Relaxed crystal structures

SnSb4Te (P2/m), relaxed in r2SCAN+rVV10:
{"group": "P2/m", "cell": {"a": 5.369, "b": 4.334, "c": 7.58, "beta": 89.37}, "sites": [["Sn", "1a", 0, 0, 0], ["Te", "1f", 0, 0.5, 0.5], ["Sb", "2m", 0.3431, 0, 0.3259], ["Sb", "2n", 0.3384, 0.5, 0.8414]]}

SnTe5 (P2/m), relaxed in PBEsol:
{"group": "P2/m", "cell": {"a": 5.549, "b": 4.259, "c": 7.926, "beta": 93.81}, "sites": [["Sn", "1a", 0, 0, 0], ["Te", "1f", 0, 0.5, 0.5], ["Te", "2m", 0.3027, 0, 0.336], ["Te", "2n", 0.3353, 0.5, 0.8541]]}
